Relaxed surfaces of CaMg4Zn2 (P42/mnm)

Miller indices refer to the conventional cell with roughly a = 8.4 Å, c = 4.5 Å. A slab's termination, or an adsorbate's site, needn't be the most stable one. Unless it was free, the lattice is the bulk crystal's, which may come from another functional.

A (211) slab (8 Ca, 32 Mg and 16 Zn atoms), relaxed in r2SCAN+rVV10:
56
Lattice="9.4308 0 0 -4.322 11.463 0 0 0 25.5791" pbc="T T F"
Mg -1.879 7.04 7.422
Mg -0.141 4.416 7.735
Zn -3.423 9.215 7.84
Mg 3.637 10.575 8.038
Mg 7.378 2.187 8.308
Zn 1.461 8.977 8.324
Mg 5.124 0.218 8.544
Mg 4.419 3.279 8.57
Ca 3.963 6.913 8.617
Ca 1.408 1.176 8.678
Zn 6.748 4.837 8.87
Zn 2.042 4.388 9.3
Mg -1.102 9.492 9.258
Mg 0.44 6.749 9.462
Zn 8.199 0.642 10.442
Mg 5.335 9.752 10.424
Mg -2.462 7.084 10.538
Zn 3.557 0.215 10.895
Mg 5.795 1.869 11.034
Mg 5.174 4.877 11.226
Mg 2.908 2.877 11.411
Ca -0.687 3.882 11.354
Ca 1.856 9.607 11.429
Mg 2.252 5.926 11.62
Zn 4.52 7.516 11.816
Mg 1.046 0.723 12.107
Zn -0.206 7.119 12.191
Mg -1.704 9.487 12.379
Mg 7.599 0.978 13.2
Zn 6.101 3.346 13.388
Mg 4.85 9.742 13.472
Zn 1.375 2.949 13.763
Mg 3.644 4.539 13.96
Ca 4.039 0.858 14.15
Ca 6.582 6.583 14.225
Mg 2.988 7.588 14.168
Mg 0.721 5.588 14.353
Mg 0.1 8.596 14.546
Zn 2.338 10.25 14.684
Mg -1.073 3.381 15.041
Zn -2.304 9.823 15.137
Mg 0.561 0.713 15.155
Mg 5.456 3.717 16.117
Mg 6.998 0.973 16.321
Zn 3.854 6.077 16.279
Zn -0.852 5.628 16.709
Ca 4.487 9.289 16.901
Ca 1.932 3.552 16.962
Mg 1.477 7.186 17.009
Mg 0.772 10.247 17.035
Zn 4.434 1.488 17.255
Mg -1.482 8.278 17.271
Mg -2.063 11.353 17.541
Zn -0.112 1.25 17.739
Mg 6.037 6.049 17.844
Mg 7.774 3.425 18.157

A (310) slab (8 Ca, 32 Mg and 16 Zn atoms), relaxed in r2SCAN+rVV10:
56
Lattice="4.5144 0 0 0 26.1838 0 0 0 25.1592" pbc="T T F"
Mg 2.257 2.605 7.85
Zn 2.257 21.628 7.762
Mg 0 20.082 8.291
Mg 2.257 15.586 8.423
Mg 0 13.584 8.518
Zn 0 17.135 8.556
Mg 0 0.965 8.779
Mg 0 7.615 8.797
Ca 0 23.592 8.775
Mg 2.257 5.412 8.916
Zn 0 3.731 8.991
Ca 2.257 10.458 8.97
Mg 2.257 18.284 9.503
Zn 2.257 25.893 9.636
Zn 2.257 13.413 10.058
Mg 2.257 21.087 10.429
Zn 0 9.313 10.93
Mg 2.257 7.629 11.012
Mg 0 5.53 11.097
Mg 0 12.088 11.068
Ca 2.257 2.626 11.279
Ca 0 15.744 11.341
Mg 0 19.305 11.372
Mg 0 25.891 11.411
Mg 2.257 23.773 11.516
Zn 0 22.085 11.66
Zn 2.257 18.03 12.328
Mg 2.257 10.249 12.363
Zn 2.257 5.535 12.831
Mg 2.257 13.316 12.797
Zn 0 1.481 13.499
Mg 2.257 25.976 13.644
Mg 0 23.859 13.748
Mg 0 4.26 13.787
Ca 0 7.822 13.819
Ca 2.257 20.939 13.881
Mg 0 11.478 14.091
Mg 2.257 15.937 14.147
Mg 0 18.035 14.062
Zn 0 14.252 14.229
Mg 2.257 2.479 14.73
Zn 2.257 10.152 15.102
Zn 2.257 23.857 15.523
Mg 2.257 5.282 15.657
Ca 2.257 13.107 16.19
Mg 2.257 18.154 16.243
Zn 0 19.834 16.168
Mg 0 15.95 16.362
Mg 0 22.6 16.38
Ca 0 26.157 16.384
Zn 0 6.431 16.603
Mg 0 9.981 16.641
Mg 2.257 7.98 16.736
Mg 0 3.484 16.869
Mg 2.257 20.96 17.309
Zn 2.257 1.937 17.398

A (221) slab (10 Ca, 40 Mg and 20 Zn atoms), relaxed in r2SCAN+rVV10 with the first 28 atoms held:
70
Lattice="11.7098 0 0 5.8549 10.761 0 0 0 26.9875" pbc="T T F"
Zn 2.554 2.496 11.194
Ca 5.855 2.496 11.194
Zn 9.156 2.496 11.194
Mg 3.316 5.182 11.202
Mg 8.394 5.182 11.202
Mg 9.171 10.571 11.187
Mg 14.249 10.571 11.187
Mg 10.255 7.665 11.52
Mg 13.165 7.665 11.52
Zn 11.71 9.974 12.109
Ca 11.71 4.39 12.422
Zn 5.855 9.567 12.736
Mg 1.455 1.115 13.325
Mg 10.255 1.115 13.325
Mg 3.316 3.598 13.643
Mg 8.394 3.598 13.643
Ca 5.855 6.284 13.651
Zn 9.156 6.284 13.651
Zn 14.263 6.284 13.651
Mg 8.394 8.969 13.658
Mg 15.025 8.969 13.658
Mg 4.4 0.692 13.976
Mg 7.31 0.692 13.976
Zn 5.855 3 14.565
Ca 11.71 8.178 14.879
Zn 11.71 2.594 15.192
Mg 10.255 4.902 15.781
Mg 13.165 4.902 15.781
Ca 5.855 7.729 7.9
Zn 5.855 1.882 8.157
Mg 4.353 4.242 8.417
Mg 7.356 4.242 8.417
Mg 3.228 1.324 8.601
Mg 8.482 1.324 8.601
Mg 9.201 6.801 8.603
Mg 14.219 6.801 8.603
Zn 8.414 9.402 8.811
Zn 15.006 9.402 8.811
Ca 11.71 9.503 8.879
Mg 10.241 3.855 9.055
Mg 13.179 3.855 9.055
Zn 11.71 6.157 9.639
Ca 11.71 0.582 10.032
Zn 5.855 5.721 10.268
Mg 4.39 8.04 10.937
Mg 7.32 8.04 10.937
Ca 5.855 10.086 16.003
Mg 2.538 1.953 16.091
Mg 9.172 1.953 16.091
Mg 8.464 7.37 16.123
Mg 14.956 7.37 16.123
Zn 9.142 10.066 16.185
Zn 14.277 10.066 16.185
Mg 4.397 4.53 16.419
Mg 7.313 4.53 16.419
Zn 5.855 6.872 17.003
Ca 5.855 1.205 17.246
Zn 11.71 6.439 17.644
Mg 10.252 8.726 18.31
Mg 13.167 8.726 18.31
Ca 11.71 3.12 18.447
Zn 3.117 3.193 18.445
Zn 8.592 3.193 18.445
Mg 2.636 0.509 18.716
Mg 9.074 0.509 18.716
Mg 9.188 5.813 18.707
Mg 14.232 5.813 18.707
Mg 7.362 8.424 18.775
Mg 16.058 8.424 18.775
Zn 5.855 10.74 19.076

A (311) slab (10 Ca, 40 Mg and 20 Zn atoms), relaxed in r2SCAN+rVV10 with the first 28 atoms held:
70
Lattice="9.4308 0 0 2.9478 14.4896 0 0 0 25.7641" pbc="T T F"
Mg 9.151 5.452 10.934
Ca 4.028 8.132 11.197
Mg 8.336 10.811 11.459
Zn 6.694 6.183 12.04
Mg 7.344 3.468 12.06
Mg 4.436 4.59 12.172
Mg 9.899 8.21 12.186
Zn 3.917 13.635 12.185
Ca 1.474 2.513 12.329
Mg 7.943 0.436 12.486
Zn 1.979 5.881 12.474
Mg 5.428 11.306 12.473
Mg 5.034 1.558 12.598
Zn 8.632 13.333 12.618
Mg 6.99 8.705 13.199
Ca 11.298 11.384 13.462
Mg 6.175 14.064 13.724
Mg 5.183 6.721 14.325
Zn 4.533 9.435 14.305
Zn 8.239 2.398 14.45
Mg 2.275 7.843 14.437
Mg 7.738 11.463 14.451
Ca 8.744 5.766 14.594
Mg 0.319 0.069 14.738
Zn 9.249 9.133 14.739
Mg 5.782 3.689 14.751
Zn 3.523 2.096 14.883
Mg 2.873 4.811 14.863
Mg 5.397 11.564 7.439
Mg 11.737 12.624 7.514
Mg 4.313 0.981 7.663
Mg 5.874 8.462 7.703
Zn 8.209 7.09 7.795
Zn 4.709 14.126 7.82
Mg 9.629 4.831 7.867
Ca 8.812 10.449 8.011
Zn 9.219 13.602 8.037
Mg 3.073 9.63 8.055
Zn 3.712 6.91 8.344
Mg 1.82 2.289 8.625
Ca 6.166 4.922 9.034
Mg 10.551 7.566 9.163
Zn 8.826 2.983 9.728
Mg 9.44 0.288 9.793
Mg 6.547 1.341 9.768
Zn 6.083 10.392 9.818
Mg 2.613 4.92 9.851
Zn 4.126 2.576 10.142
Mg 3.698 11.784 10.134
Mg 7.526 8.067 10.234
Ca 6.613 13.682 10.226
Zn 10.92 10.068 10.373
Mg 10.259 12.769 10.411
Mg 4.776 11.976 15.481
Ca 6.153 0.14 15.658
Mg 1.01 2.836 16.089
Zn 11.661 12.697 16.423
Mg 2.911 9.977 16.577
Zn 5.993 5.639 16.729
Ca 6.653 8.942 16.661
Mg 2.628 0.246 16.818
Mg 9.503 11.125 16.884
Zn 7.097 12.481 16.885
Mg 7.531 3.264 17.08
Zn 1.364 5.408 17.096
Mg 3.65 6.981 17.139
Mg 10.124 8.097 17.176
Mg 8.943 0.634 17.629
Ca 3.987 3.492 17.697
Mg 8.261 5.985 18.065

A (311) slab (10 Ca, 40 Mg and 20 Zn atoms), relaxed in r2SCAN+rVV10 with the first 22 atoms held:
70
Lattice="9.4308 0 0 2.9478 14.4896 0 0 0 26.0824" pbc="T T F"
Zn 4.14 2.628 11.052
Mg 7.589 8.053 11.051
Mg 3.621 11.673 11.064
Zn 10.793 10.081 11.197
Mg 10.143 12.795 11.177
Mg 9.151 5.452 11.777
Ca 4.028 8.132 12.04
Mg 8.336 10.811 12.302
Mg 7.344 3.468 12.903
Zn 6.694 6.183 12.883
Mg 4.436 4.59 13.016
Mg 9.899 8.21 13.029
Zn 3.917 13.635 13.028
Ca 1.474 2.513 13.172
Mg 7.943 0.436 13.329
Zn 1.979 5.881 13.317
Mg 5.428 11.306 13.316
Mg 5.034 1.558 13.442
Zn 8.632 13.333 13.462
Mg 6.99 8.705 14.042
Ca 11.298 11.384 14.305
Mg 6.175 14.064 14.567
Ca 8.313 1.523 7.829
Mg 3.494 4.235 7.947
Mg 5.322 11.564 8.34
Mg 4.518 1.3 8.369
Mg 11.74 12.563 8.359
Zn 4.62 14.179 8.499
Mg 9.759 4.804 8.644
Zn 8.253 7.064 8.602
Mg 5.853 8.409 8.58
Ca 8.745 10.523 8.844
Zn 9.306 13.785 8.763
Mg 3.069 9.554 8.937
Zn 3.69 6.762 9.053
Mg 1.865 2.22 9.502
Ca 6.255 4.891 9.854
Mg 10.578 7.545 10.006
Zn 8.827 2.964 10.543
Mg 9.471 0.212 10.678
Mg 6.528 1.344 10.7
Zn 6.07 10.367 10.68
Mg 2.578 4.918 10.78
Ca 6.582 13.711 10.97
Mg 5.085 6.752 15.105
Zn 4.404 9.455 15.126
Ca 8.701 5.811 15.313
Mg 7.794 11.449 15.254
Zn 8.218 2.408 15.423
Mg 2.195 7.755 15.37
Mg 0.395 0.144 15.553
Zn 3.513 2.054 15.734
Mg 2.942 4.783 15.7
Zn 9.253 9.152 15.68
Mg 5.821 3.695 15.76
Mg 4.716 11.983 16.308
Ca 6.109 0.107 16.451
Mg 1.18 2.842 16.915
Zn 11.621 12.793 17.278
Mg 2.777 9.987 17.406
Zn 6.18 5.927 17.487
Ca 6.516 9.116 17.484
Mg 2.618 0.236 17.69
Zn 1.191 5.491 17.676
Zn 7.047 12.478 17.657
Mg 9.448 11.155 17.78
Mg 8.052 3.922 17.954
Mg 3.63 6.965 17.962
Mg 9.929 8.039 18.084
Mg 8.875 0.871 18.305

A (301) slab (10 Ca, 40 Mg and 20 Zn atoms), relaxed in r2SCAN+rVV10:
70
Lattice="8.2801 0 0 0 15.8738 0 0 0 26.794" pbc="T T F"
Mg 1.362 0.056 7.856
Mg 2.709 8.09 7.936
Ca 4.107 13.549 7.86
Zn 1.843 2.648 8.183
Zn 2.428 10.751 8.154
Mg 0.698 12.913 8.411
Mg 3.41 4.939 8.467
Mg 7.381 2.343 8.638
Mg 5.064 10.269 8.659
Mg 5.25 7.187 9.298
Mg 7.072 15.16 9.318
Zn 6.513 12.443 9.511
Zn 5.884 4.452 9.581
Ca 0.044 9.694 9.949
Ca 4.159 1.677 9.968
Zn 2.288 14.725 10.126
Zn 1.942 6.763 10.176
Mg 1.263 4.111 10.358
Mg 2.76 12.034 10.504
Mg 0.796 1.056 10.86
Mg 3.341 9.027 10.896
Mg 7.522 6.278 11
Mg 4.918 14.191 11.121
Mg 7.017 3.203 11.731
Zn 5.919 8.419 11.736
Mg 5.429 11.169 11.678
Zn 6.541 0.459 11.849
Ca 4.147 5.543 12.238
Ca 0.012 13.491 12.253
Zn 2.306 2.704 12.514
Zn 1.829 10.611 12.609
Mg 1.35 7.855 12.733
Mg 2.758 15.789 12.781
Mg 0.748 4.894 13.349
Mg 4.888 2.108 13.445
Mg 7.528 10.076 13.374
Mg 3.388 12.8 13.42
Mg 6.898 7.087 14.013
Mg 5.49 15.021 14.061
Zn 5.969 12.265 14.185
Zn 6.446 4.298 14.28
Ca 4.152 9.385 14.541
Ca 0.006 1.459 14.556
Zn 2.401 6.543 14.945
Mg 2.877 3.799 15.063
Mg 1.289 11.707 15.116
Zn 1.779 14.457 15.058
Mg 0.778 8.685 15.673
Mg 3.382 0.724 15.793
Mg 4.936 5.946 15.934
Mg 7.481 13.849 15.898
Mg 6.9 10.842 16.29
Mg 5.403 2.891 16.436
Zn 6.082 0.239 16.618
Zn 6.428 8.151 16.668
Ca 0.019 5.325 16.826
Ca 4.184 13.182 16.845
Zn 1.744 2.55 17.213
Zn 2.373 10.433 17.283
Mg 2.932 7.716 17.476
Mg 1.11 15.689 17.496
Mg 0.924 12.607 18.135
Mg 3.241 4.659 18.156
Mg 7.55 2.063 18.327
Mg 4.838 9.963 18.383
Zn 5.983 4.354 18.611
Zn 6.568 12.125 18.64
Mg 5.502 6.946 18.938
Ca 8.248 9.327 18.934
Mg 6.849 14.786 18.858

A (201) slab (8 Ca, 32 Mg and 16 Zn atoms), relaxed in r2SCAN+rVV10:
56
Lattice="8.2801 0 0 0 12.2507 0 0 0 26.8292" pbc="T T F"
Mg 2.753 7.255 7.443
Mg 3.47 4.193 7.518
Zn 2.402 9.849 8.074
Ca 4.133 0.61 8.338
Zn 5.845 3.363 8.476
Mg 5.039 9.315 8.514
Mg 5.403 6.212 8.551
Mg 0.679 11.88 8.839
Mg 1.255 2.767 8.889
Zn 1.863 5.477 9.351
Ca 0.044 8.417 9.695
Zn 6.492 11.192 9.836
Mg 7.542 4.812 10.103
Mg 7.068 1.637 10.184
Mg 3.358 7.544 10.477
Mg 2.806 10.616 10.625
Zn 2.237 1.048 10.839
Ca 4.129 3.89 11.163
Zn 5.933 6.771 11.24
Mg 4.886 0.338 11.705
Mg 5.425 9.478 11.686
Mg 0.762 3.023 12.087
Mg 1.339 6.071 12.063
Zn 1.822 8.801 12.436
Ca 8.271 11.651 12.695
Zn 6.509 2.269 12.875
Mg 6.922 5.03 13.205
Mg 7.533 8.085 13.157
Mg 2.782 1.548 13.624
Mg 3.393 10.743 13.672
Zn 2.369 4.308 13.954
Ca 4.131 7.178 14.134
Zn 5.962 10.027 14.393
Mg 4.902 3.555 14.743
Mg 5.479 0.507 14.767
Mg 0.746 6.239 15.124
Mg 1.285 9.351 15.144
Zn 1.793 12.058 15.589
Ca 8.269 2.688 15.666
Zn 6.377 5.53 15.99
Mg 6.946 8.213 16.204
Mg 7.498 11.284 16.352
Mg 2.928 4.941 16.645
Mg 3.402 1.765 16.726
Zn 2.351 7.637 16.993
Ca 4.185 10.412 17.134
Zn 6.003 1.101 17.478
Mg 5.395 3.81 17.94
Mg 4.819 6.948 17.99
Mg 1.263 0.365 18.278
Mg 0.899 9.514 18.315
Zn 1.705 3.215 18.353
Ca 8.273 5.967 18.491
Zn 6.542 8.979 18.755
Mg 7.61 2.384 19.311
Mg 6.893 11.573 19.386

A (100) slab (8 Ca, 32 Mg and 16 Zn atoms), relaxed in r2SCAN+rVV10:
56
Lattice="4.5144 0 0 0 16.5601 0 0 0 31.5801" pbc="T T F"
Ca 2.257 0.075 7.913
Mg 0 2.982 8.396
Mg 0 11.474 8.397
Mg 2.257 13.289 8.706
Mg 2.257 4.893 8.794
Zn 0 14.731 9.201
Zn 0 6.246 9.474
Zn 2.257 10.749 9.83
Zn 2.257 2.406 9.897
Mg 0 9.074 10.191
Mg 0 0.746 10.361
Mg 2.257 6.999 10.819
Mg 2.257 15.154 10.941
Ca 0 4.106 11.733
Ca 0 12.434 11.717
Mg 2.257 1.279 12.431
Mg 2.257 9.616 12.354
Mg 0 7.522 12.892
Mg 0 15.794 13.016
Zn 2.257 5.957 13.404
Zn 2.257 14.227 13.514
Zn 0 1.793 14.009
Zn 0 10.064 13.971
Mg 2.257 3.377 14.466
Mg 2.257 11.635 14.48
Mg 0 5.474 15.011
Mg 0 13.742 15.054
Ca 2.257 8.271 15.75
Ca 2.257 0.01 15.83
Mg 0 11.098 16.526
Mg 0 2.806 16.569
Mg 2.257 4.903 17.114
Mg 2.257 13.205 17.101
Zn 0 6.487 17.571
Zn 0 14.776 17.609
Zn 2.257 10.613 18.067
Zn 2.257 2.323 18.177
Mg 0 9.046 18.564
Mg 0 0.758 18.688
Mg 2.257 7.001 19.149
Mg 2.257 15.224 19.227
Ca 0 4.174 19.847
Ca 0 12.406 19.863
Mg 2.257 9.687 20.639
Mg 2.257 1.281 20.761
Mg 0 7.534 21.219
Mg 0 15.766 21.389
Zn 2.257 5.874 21.683
Zn 2.257 14.091 21.75
Zn 0 2.034 22.106
Zn 0 10.109 22.38
Mg 2.257 3.387 22.786
Mg 2.257 11.552 22.874
Mg 0 5.298 23.184
Mg 0 13.366 23.183
Ca 2.257 8.205 23.667

A (001) slab (6 Ca, 24 Mg and 12 Zn atoms), relaxed in r2SCAN+rVV10:
42
Lattice="8.2801 0 0 0 8.2801 0 0 0 26.306" pbc="T T F"
Mg 5.433 0.738 7.515
Mg 7.542 2.847 7.515
Mg 0.738 5.433 7.515
Mg 2.847 7.542 7.515
Zn 1.84 1.84 7.624
Zn 6.44 6.44 7.624
Ca 4.14 4.14 7.861
Zn 5.982 2.298 9.743
Zn 2.298 5.982 9.743
Ca 0 0 9.833
Mg 3.395 1.311 9.841
Mg 1.311 3.395 9.841
Mg 6.969 4.885 9.841
Mg 4.885 6.969 9.841
Mg 5.474 0.755 12.044
Zn 1.785 1.785 12.038
Mg 7.525 2.806 12.044
Mg 0.755 5.474 12.044
Zn 6.495 6.495 12.038
Mg 2.806 7.525 12.044
Ca 4.14 4.14 12.053
Ca 0 0 14.253
Mg 3.385 1.334 14.262
Zn 5.925 2.355 14.268
Mg 1.334 3.385 14.262
Mg 6.946 4.895 14.262
Zn 2.355 5.925 14.268
Mg 4.895 6.946 14.262
Mg 5.451 0.745 16.465
Mg 7.535 2.829 16.465
Ca 4.14 4.14 16.473
Mg 0.745 5.451 16.465
Mg 2.829 7.535 16.465
Zn 1.842 1.842 16.563
Zn 6.438 6.438 16.563
Ca 0 0 18.445
Zn 5.98 2.3 18.682
Zn 2.3 5.98 18.682
Mg 3.402 1.293 18.791
Mg 1.293 3.402 18.791
Mg 6.987 4.878 18.791
Mg 4.878 6.987 18.791

A (101) slab (12 Ca, 48 Mg and 24 Zn atoms), relaxed in r2SCAN+rVV10 with the first 32 atoms held:
84
Lattice="9.4308 0 0 0 16.5601 0 0 0 26.9107" pbc="T T F"
Zn 7.452 5.946 11.474
Zn 2.737 6.474 11.474
Zn 7.452 14.226 11.474
Zn 2.737 14.754 11.474
Mg 1.842 0.767 11.961
Mg 6.558 3.374 11.961
Mg 1.842 9.047 11.961
Mg 6.558 11.654 11.961
Ca 5.403 0 12.591
Ca 0.687 4.14 12.591
Ca 5.403 8.28 12.591
Ca 0.687 12.42 12.591
Mg 4.247 4.907 13.221
Mg 8.963 7.514 13.221
Mg 4.247 13.187 13.221
Mg 8.963 15.794 13.221
Zn 8.068 1.806 13.708
Zn 3.353 2.334 13.708
Zn 8.068 10.086 13.708
Zn 3.353 10.614 13.708
Mg 7.156 5.456 14.206
Mg 2.441 6.964 14.206
Mg 7.156 13.736 14.206
Mg 2.441 15.244 14.206
Mg 1.095 1.316 14.94
Mg 5.81 2.824 14.94
Mg 1.095 9.596 14.94
Mg 5.81 11.104 14.94
Zn 0.182 5.946 15.437
Zn 4.898 6.474 15.437
Zn 0.182 14.226 15.437
Zn 4.898 14.754 15.437
Zn 5.064 14.004 7.754
Zn 0.349 14.977 7.754
Mg 9.168 1.014 8.01
Mg 4.452 11.406 8.01
Mg 4.648 3.396 8.094
Mg 9.363 9.025 8.094
Ca 3.319 0.007 8.825
Ca 8.034 12.413 8.825
Ca 8.087 4.157 8.983
Ca 3.372 8.263 8.983
Mg 2.22 13.265 8.964
Mg 6.935 15.715 8.964
Mg 2.198 4.853 9.223
Mg 6.913 7.567 9.223
Zn 6.046 1.716 9.601
Zn 1.33 10.704 9.601
Zn 1.238 2.385 9.739
Zn 5.953 10.035 9.739
Mg 5.031 5.511 10.255
Mg 0.316 6.909 10.255
Mg 5.022 13.808 10.377
Mg 0.307 15.172 10.377
Mg 8.377 1.253 10.977
Mg 3.739 2.777 10.965
Mg 8.454 9.643 10.965
Mg 3.661 11.167 10.977
Mg 3.966 0.764 15.814
Mg 8.681 11.656 15.814
Mg 8.594 3.439 15.956
Ca 2.683 4.08 15.996
Ca 7.399 8.34 15.996
Mg 3.879 8.981 15.956
Ca 2.992 12.451 16.456
Ca 7.707 16.529 16.456
Mg 6.4 13.128 17.359
Mg 1.684 15.852 17.359
Zn 5.703 1.936 17.604
Mg 5.561 4.709 17.585
Zn 8.077 5.817 17.642
Zn 3.362 6.603 17.642
Mg 0.845 7.711 17.585
Zn 0.988 10.484 17.604
Zn 0.757 1.978 17.658
Zn 5.473 10.442 17.658
Mg 0.098 13.224 18.124
Mg 4.813 15.756 18.124
Mg 3.246 2.031 18.629
Mg 1.035 4.708 18.562
Mg 5.751 7.712 18.562
Mg 7.961 10.389 18.629
Mg 7.855 2.979 18.792
Mg 3.14 9.441 18.792

A (210) slab (12 Ca, 48 Mg and 24 Zn atoms), relaxed in r2SCAN+rVV10:
84
Lattice="4.5144 0 0 0 37.0295 0 0 0 26.1289" pbc="T T F"
Mg 2.257 29.121 7.801
Ca 2.257 0.09 7.897
Mg 2.257 10.59 7.851
Mg 0 34.306 8.03
Mg 0 15.724 8.208
Mg 2.257 32.067 8.483
Mg 2.257 13.519 8.56
Zn 2.257 3.29 8.764
Zn 0 11.848 8.822
Zn 2.257 21.934 8.772
Zn 0 30.39 8.76
Mg 0 9.071 8.98
Mg 0 27.617 8.962
Ca 0 5.534 9.514
Mg 0 20.46 9.456
Ca 0 24.056 9.502
Mg 0 2.036 9.673
Zn 0 36.288 9.925
Zn 2.257 7.953 10.022
Zn 2.257 26.474 9.995
Zn 0 17.698 10.116
Mg 2.257 34.608 10.225
Mg 2.257 16.058 10.275
Mg 0 32.506 10.55
Mg 0 13.92 10.677
Mg 2.257 18.886 11.005
Mg 2.257 0.35 11.201
Ca 2.257 11.083 11.232
Ca 2.257 29.613 11.183
Mg 2.257 3.342 11.501
Mg 2.257 21.841 11.467
Mg 0 26.735 11.736
Mg 0 8.227 11.774
Mg 2.257 6.162 12.203
Mg 2.257 24.659 12.159
Zn 2.257 32.71 12.201
Zn 2.257 14.184 12.314
Zn 0 23.01 12.543
Zn 0 4.522 12.587
Mg 0 20.209 12.612
Mg 0 1.763 12.802
Ca 0 16.663 13.064
Ca 0 35.178 13.064
Mg 0 31.564 13.327
Mg 0 13.118 13.516
Zn 0 28.805 13.541
Zn 0 10.316 13.586
Zn 2.257 19.143 13.815
Zn 2.257 0.617 13.928
Mg 2.257 27.164 13.926
Mg 2.257 8.667 13.97
Mg 0 6.592 14.393
Mg 0 25.1 14.355
Mg 2.257 29.985 14.628
Mg 2.257 11.486 14.662
Ca 2.257 3.714 14.946
Ca 2.257 22.244 14.897
Mg 2.257 32.977 14.927
Mg 2.257 14.441 15.124
Mg 0 19.406 15.452
Mg 0 0.821 15.579
Mg 2.257 17.269 15.854
Mg 2.257 35.748 15.904
Zn 0 15.628 16.013
Zn 2.257 6.853 16.134
Zn 2.257 25.374 16.107
Zn 0 34.068 16.203
Mg 0 31.29 16.456
Ca 0 9.271 16.626
Ca 0 27.792 16.615
Mg 0 12.866 16.673
Mg 0 24.255 17.149
Mg 0 5.71 17.167
Zn 0 21.478 17.307
Zn 0 2.937 17.369
Zn 2.257 11.393 17.357
Zn 2.257 30.037 17.365
Mg 2.257 1.26 17.646
Mg 2.257 19.808 17.569
Mg 0 17.602 17.921
Mg 0 36.05 18.099
Ca 2.257 33.237 18.232
Mg 2.257 4.205 18.327
Mg 2.257 22.736 18.278
